Relaxed structures: Al2TeSe4

Hydrostatic pressure was applied to Al2TeSe4. The atoms and the lattice relaxed at each pressure.

Al2TeSe4 (I4/m), relaxed in LDA (SIESTA):
{"group": "I4/m", "cell": {"a": 7.294, "c": 6.333}, "sites": [["Al", "4d", 0, 0.5, 0.25], ["Se", "8h", 0.1617, 0.3085, 0.5], ["Te", "2a", 0, 0, 0]]}

Al2TeSe4 (I4/m), at 0.5 GPa, relaxed in r2SCAN (VASP):
{"group": "I4/m", "cell": {"a": 7.606, "c": 6.351}, "sites": [["Al", "4d", 0, 0.5, 0.25], ["Se", "8h", 0.1678, 0.331, 0.5], ["Te", "2a", 0, 0, 0]]}

Al2TeSe4 (I4/m), at 0.5 GPa, relaxed in PBEsol (VASP):
{"group": "I4/m", "cell": {"a": 7.372, "c": 6.329}, "sites": [["Al", "4d", 0, 0.5, 0.25], ["Se", "8h", 0.1659, 0.3154, 0.5], ["Te", "2a", 0, 0, 0]]}

Al2TeSe4 (I4/m), at 0.5 GPa, relaxed in LDA (SIESTA):
{"group": "I4/m", "cell": {"a": 7.256, "c": 6.314}, "sites": [["Al", "4d", 0, 0.5, 0.25], ["Se", "8h", 0.1612, 0.3064, 0.5], ["Te", "2a", 0, 0, 0]]}

Al2TeSe4 (I4/m), at 1 GPa, relaxed in r2SCAN (VASP):
{"group": "I4/m", "cell": {"a": 7.539, "c": 6.335}, "sites": [["Al", "4d", 0, 0.5, 0.25], ["Se", "8h", 0.1668, 0.3271, 0.5], ["Te", "2a", 0, 0, 0]]}

Al2TeSe4 (I4/m), at 1 GPa, relaxed in PBEsol (VASP):
{"group": "I4/m", "cell": {"a": 7.319, "c": 6.311}, "sites": [["Al", "4d", 0, 0.5, 0.25], ["Se", "8h", 0.1651, 0.3122, 0.5], ["Te", "2a", 0, 0, 0]]}

Al2TeSe4 (I4/m), at 1 GPa, relaxed in LDA (SIESTA):
{"group": "I4/m", "cell": {"a": 7.223, "c": 6.295}, "sites": [["Al", "4d", 0, 0.5, 0.25], ["Se", "8h", 0.1609, 0.3046, 0.5], ["Te", "2a", 0, 0, 0]]}

Al2TeSe4 (I4/m), at 1.5 GPa, relaxed in r2SCAN (VASP):
{"group": "I4/m", "cell": {"a": 7.479, "c": 6.322}, "sites": [["Al", "4d", 0, 0.5, 0.25], ["Se", "8h", 0.1658, 0.3237, 0.5], ["Te", "2a", 0, 0, 0]]}

Al2TeSe4 (I4/m), at 1.5 GPa, relaxed in PBEsol (VASP):
{"group": "I4/m", "cell": {"a": 7.272, "c": 6.293}, "sites": [["Al", "4d", 0, 0.5, 0.25], ["Se", "8h", 0.1644, 0.3095, 0.5], ["Te", "2a", 0, 0, 0]]}

Al2TeSe4 (I4/m), at 1.5 GPa, relaxed in LDA (SIESTA):
{"group": "I4/m", "cell": {"a": 7.194, "c": 6.277}, "sites": [["Al", "4d", 0, 0.5, 0.25], ["Se", "8h", 0.1606, 0.303, 0.5], ["Te", "2a", 0, 0, 0]]}
